Relaxed surfaces of CrS7Pt8O32 (P-4)

Miller indices refer to the conventional cell with roughly a = 4.3 Å, c = 35.5 Å. A slab's termination, or an adsorbate's site, needn't be the most stable one. Unless it was free, the lattice is the bulk crystal's, which may come from another functional.

A (102) slab (3 Cr, 96 O, 24 Pt and 21 S atoms), relaxed in r2SCAN with the first 85 atoms held:
144
Lattice="4.3273 0 0 0 36.6124 0 0 0 30.1859" pbc="T T F"
O 0.811 0.785 11.382
S 0 15.237 11.41
Cr 0 33.544 11.41
O 3.39 2.35 11.893
Pt 0 8.298 11.948
O 3.387 20.51 11.86
Pt 0 26.462 11.914
O 0.94 14.25 12.002
O 1.08 32.42 12
S 0 1.36 12.487
O 3.387 5.039 12.549
O 3.519 15.812 12.517
S 0 19.522 12.452
O 3.387 23.202 12.515
O 3.488 34.213 12.684
O 0.809 6.663 12.81
O 0.809 24.826 12.775
Pt 2.164 3.502 13.008
Pt 2.164 21.665 12.973
O 3.517 0.342 13.204
O 3.518 18.504 13.172
O 0.94 20.128 13.432
O 0.812 27.515 13.432
O 0.937 1.967 13.47
S 0 5.644 13.529
O 0.809 9.355 13.465
S 0 23.808 13.495
O 3.39 29.08 13.943
O 3.387 10.917 13.98
Pt 0 16.869 14.033
O 0.94 4.657 14.122
O 0.94 22.82 14.087
Pt 0 35.292 14.062
S 0 28.092 14.537
O 3.518 6.219 14.637
S 0 9.93 14.572
O 3.387 13.609 14.635
O 3.518 24.382 14.602
O 3.247 31.794 14.573
O 0.84 33.701 14.79
O 0.809 15.233 14.894
Pt 2.164 12.072 15.093
Pt 2.164 30.261 15.065
O 3.518 8.911 15.292
O 3.516 27.072 15.253
O 0.809 17.925 15.549
O 0.938 28.697 15.518
O 0.94 10.535 15.551
S 0 14.215 15.614
Cr 0 32.521 15.614
O 0.811 36.375 15.587
O 3.39 1.328 16.097
O 3.387 19.487 16.065
Pt 0 25.439 16.118
Pt 0 7.276 16.153
O 0.94 13.227 16.206
O 1.08 31.397 16.205
S 0 0.337 16.692
O 3.519 14.789 16.722
S 0 18.499 16.657
O 3.387 22.179 16.719
O 3.387 4.016 16.754
O 3.488 33.191 16.889
O 0.809 5.64 17.014
O 0.809 23.804 16.98
Pt 2.164 2.479 17.213
Pt 2.164 20.642 17.178
O 3.518 17.481 17.377
O 3.517 35.932 17.409
O 0.94 19.105 17.636
O 0.812 26.492 17.636
O 0.937 0.944 17.675
S 0 4.622 17.734
O 0.809 8.332 17.669
S 0 22.785 17.699
O 3.39 28.057 18.147
O 3.387 9.894 18.184
Pt 0 15.846 18.238
O 0.94 3.634 18.326
O 0.94 21.797 18.291
Pt 0 34.269 18.266
S 0 27.069 18.742
S 0 8.907 18.777
O 3.518 23.359 18.806
O 3.247 30.771 18.778
O 0.627 19.871 7.164
O 3.248 21.48 7.732
S 4.248 20.483 8.233
O 3.287 24.112 8.428
O 0.717 25.739 8.541
Pt 2.064 22.625 8.872
O 3.406 19.495 9.052
O 0.743 10.308 9.238
O 0.795 28.577 9.246
O 0.806 21.12 9.285
S 4.304 24.807 9.305
O 3.332 11.878 9.787
O 3.359 30.102 9.833
Pt 4.273 17.947 9.89
O 0.847 23.734 9.969
S 0.019 10.899 10.307
S 0.054 29.103 10.331
O 3.385 14.626 10.441
O 3.269 32.736 10.352
O 3.508 25.371 10.458
O 0.786 34.597 10.575
O 0.793 16.271 10.689
Pt 2.152 13.049 10.893
Pt 2.181 31.272 10.929
O 3.517 9.894 11.112
O 3.557 28.11 11.119
O 0.886 11.563 11.362
O 0.84 18.929 11.355
O 0.935 29.772 11.389
O 3.509 5.225 18.845
O 3.439 12.584 18.831
O 0.721 32.645 19.007
O 0.809 14.254 19.079
Pt 2.175 11.091 19.295
Pt 2.168 29.249 19.259
O 3.525 7.875 19.49
O 3.497 26.07 19.486
O 0.948 27.651 19.724
O 0.871 35.428 19.737
O 0.939 9.517 19.752
S 4.308 13.245 19.882
Cr 4.252 31.463 19.933
O 3.576 0.552 20.139
Pt 0.157 24.467 20.238
Pt 0.123 6.243 20.272
O 0.997 12.269 20.402
O 1.054 30.323 20.39
S 0.157 36.185 20.793
O 3.723 3.166 20.95
O 3.59 13.839 20.955
O 1.089 4.791 21.168
Pt 2.412 1.716 21.324
O 3.246 31.526 21.341
Pt 3.427 33.36 21.432
O 1.139 0.195 21.703
O 3.674 35.303 21.689
S 0.264 3.806 22.008
O 1.277 2.83 22.529
O 3.882 4.415 23.078
